Relaxed surfaces of Sc3TaCo4 (P4/mmm)

Miller indices refer to the conventional cell with roughly a = 3.1 Å, c = 12.5 Å. A slab's termination, or an adsorbate's site, needn't be the most stable one. Unless it was free, the lattice is the bulk crystal's, which may come from another functional.

A (001) slab (4 Co, 3 Sc and 1 Ta atoms, net moment 2.6 μB), relaxed in r2SCAN with the first 3 atoms held:
8
Lattice="3.1133 0 0 0 3.1133 0 0 0 25.7411" pbc="T T F"
Sc 0 0 10.583
Co 1.557 1.557 12.19
Sc 0 0 13.717
Sc 0 0 7.492
Co 1.557 1.557 8.906
Co 1.557 1.557 15.433
Ta 0 0 16.889
Co 1.557 1.557 18.159

A (110) slab (20 Co, 15 Sc and 5 Ta atoms, net moment 9.3 μB), relaxed in r2SCAN:
40
Lattice="4.4029 0 0 0 12.6024 0 0 0 23.7058" pbc="T T F"
Sc 0 3.232 7.33
Sc 0 9.37 7.33
Sc 0 0 7.392
Co 2.201 1.602 7.55
Co 2.201 11.001 7.55
Ta 0 6.301 7.566
Co 2.201 4.932 7.702
Co 2.201 7.671 7.702
Sc 2.201 0 9.63
Co 0 1.613 9.58
Sc 2.201 3.135 9.623
Sc 2.201 9.468 9.623
Co 0 10.989 9.58
Co 0 4.892 9.658
Ta 2.201 6.301 9.697
Co 0 7.711 9.658
Sc 0 0 11.853
Co 2.201 1.598 11.853
Sc 0 3.111 11.853
Co 2.201 4.874 11.853
Ta 0 6.301 11.853
Co 2.201 7.729 11.853
Sc 0 9.492 11.853
Co 2.201 11.004 11.853
Co 0 4.892 14.048
Ta 2.201 6.301 14.009
Co 0 7.711 14.048
Sc 2.201 0 14.076
Co 0 1.613 14.126
Sc 2.201 3.135 14.083
Sc 2.201 9.468 14.083
Co 0 10.989 14.126
Co 2.201 4.932 16.004
Co 2.201 7.671 16.004
Ta 0 6.301 16.14
Co 2.201 1.602 16.156
Co 2.201 11.001 16.156
Sc 0 0 16.314
Sc 0 3.232 16.376
Sc 0 9.37 16.376

A (104) slab (20 Co, 15 Sc and 5 Ta atoms, net moment 9.9 μB), relaxed in r2SCAN:
40
Lattice="3.1133 0 0 0 17.7174 0 0 0 23.9952" pbc="T T F"
Sc 0 6.677 7.527
Sc 0 11.193 7.488
Sc 0 15.763 7.538
Co 1.557 8.849 7.617
Co 1.557 13.412 7.615
Ta 0 2.246 7.695
Co 1.557 4.18 7.726
Co 1.557 0.208 7.965
Co 1.557 6.715 9.713
Sc 0 8.941 9.718
Co 1.557 11.216 9.669
Sc 0 13.432 9.696
Co 1.557 2.223 9.771
Sc 0 4.524 9.844
Ta 0 0.124 9.888
Co 1.557 15.742 9.866
Sc 0 11.181 11.878
Co 1.557 0.008 11.966
Co 1.557 4.544 12.04
Sc 0 6.776 11.998
Co 1.557 9.008 11.955
Co 1.557 13.544 12.029
Ta 0 15.635 11.998
Sc 0 2.371 12.117
Ta 0 13.428 14.107
Co 1.557 15.527 14.129
Sc 0 9.028 14.151
Co 1.557 11.329 14.224
Sc 0 0.12 14.299
Co 1.557 2.336 14.326
Sc 0 4.611 14.277
Co 1.557 6.837 14.282
Co 1.557 13.344 16.03
Co 1.557 9.372 16.269
Ta 0 11.306 16.3
Co 1.557 0.14 16.38
Co 1.557 4.703 16.378
Sc 0 2.358 16.507
Sc 0 6.875 16.469
Sc 0 15.506 16.457

A (103) slab (20 Co, 15 Sc and 5 Ta atoms, net moment 10.6 μB), relaxed in r2SCAN with the first 15 atoms held:
40
Lattice="3.1133 0 0 0 15.6862 0 0 0 27.1127" pbc="T T F"
Co 1.557 3.006 11.615
Sc 0 0.664 11.817
Co 1.557 14.197 12.159
Sc 0 11.979 12.453
Co 1.557 9.761 12.746
Sc 0 7.608 13.088
Co 1.557 5.266 13.29
Ta 0 3.209 13.703
Co 1.557 1.152 14.116
Sc 0 14.496 14.318
Co 1.557 12.343 14.66
Sc 0 10.125 14.954
Co 1.557 7.907 15.247
Sc 0 5.754 15.589
Co 1.557 3.412 15.791
Sc 0 15.444 7.452
Co 1.557 13.489 7.934
Sc 0 11.332 8.027
Co 1.557 8.819 8.531
Ta 0 6.892 8.782
Sc 0 2.612 9.249
Co 1.557 4.907 9.32
Co 1.557 0.396 9.562
Sc 0 13.822 9.997
Co 1.557 11.61 10.2
Sc 0 9.456 10.573
Co 1.557 7.148 10.82
Ta 0 5.062 11.23
Ta 0 1.361 16.167
Co 1.557 15.002 16.572
Sc 0 12.702 16.781
Sc 0 8.178 17.506
Co 1.557 10.523 17.485
Co 1.557 5.954 17.68
Co 1.557 1.559 18.077
Sc 0 3.782 18.137
Co 1.557 13.382 18.748
Ta 0 15.263 18.657
Co 1.557 9.379 19.341
Sc 0 11.527 19.672

A (111) slab (40 Co, 30 Sc and 10 Ta atoms, net moment 21.3 μB), relaxed in r2SCAN with the first 30 atoms held:
80
Lattice="8.8058 0 0 2.2014 12.7933 0 0 0 25.743" pbc="T T F"
Ta 2.201 5.071 10.979
Ta 6.604 5.071 10.979
Co 4.403 6.456 11.222
Co 8.806 6.456 11.222
Sc 2.201 8.191 11.525
Sc 6.604 8.191 11.525
Co 4.403 9.695 11.787
Co 8.806 9.695 11.787
Sc 2.201 11.278 12.064
Sc 6.604 11.278 12.064
Co 2.201 0.068 12.34
Co 6.604 0.068 12.34
Sc 4.403 1.571 12.603
Sc 8.806 1.571 12.603
Co 2.201 3.306 12.906
Co 6.604 3.306 12.906
Ta 4.403 4.692 13.148
Ta 8.806 4.692 13.148
Co 2.201 6.078 13.39
Co 6.604 6.078 13.39
Sc 4.403 7.813 13.693
Sc 8.806 7.813 13.693
Co 2.201 9.316 13.956
Co 6.604 9.316 13.956
Sc 4.403 10.899 14.232
Sc 8.806 10.899 14.232
Co 2.201 12.482 14.509
Co 6.604 12.482 14.509
Sc 2.201 1.192 14.772
Sc 6.604 1.192 14.772
Co 8.805 10.716 7.637
Sc 2.255 12.022 7.777
Sc 6.551 12.024 7.776
Co 6.602 0.712 8.083
Co 2.2 0.856 8.17
Sc 4.431 2.44 8.157
Sc 8.778 2.442 8.152
Co 2.2 4.064 8.791
Co 6.605 4.063 8.798
Ta 4.402 5.445 8.899
Ta 8.807 5.435 8.9
Sc 8.807 8.546 9.232
Sc 4.401 8.575 9.214
Co 2.213 6.786 9.283
Co 6.592 6.788 9.283
Co 2.162 10.093 9.621
Co 6.644 10.093 9.623
Sc 8.806 11.669 9.929
Sc 4.402 11.686 9.983
Co 4.391 0.461 10.096
Co 8.817 0.461 10.095
Sc 2.201 1.988 10.412
Sc 6.604 1.96 10.398
Co 4.406 3.692 10.725
Co 8.802 3.691 10.726
Co 4.401 2.924 15.074
Co 8.808 2.924 15.075
Ta 2.202 4.312 15.289
Ta 6.604 4.296 15.27
Co 4.407 5.699 15.555
Co 8.802 5.699 15.556
Sc 2.202 7.39 15.824
Sc 6.605 7.399 15.809
Co 4.37 8.906 16.145
Co 8.84 8.91 16.15
Sc 2.204 10.484 16.434
Sc 6.603 10.46 16.479
Co 4.42 12.118 16.555
Co 8.796 12.103 16.551
Sc 4.411 0.865 17.022
Sc 8.797 0.867 17.027
Co 2.202 2.601 17.036
Co 6.605 2.592 17.009
Ta 4.423 3.974 17.385
Ta 8.786 3.974 17.385
Co 6.605 5.308 17.423
Co 2.202 5.366 17.481
Sc 4.462 6.962 18.014
Sc 8.747 6.961 18.015
Co 2.2 8.326 18.071
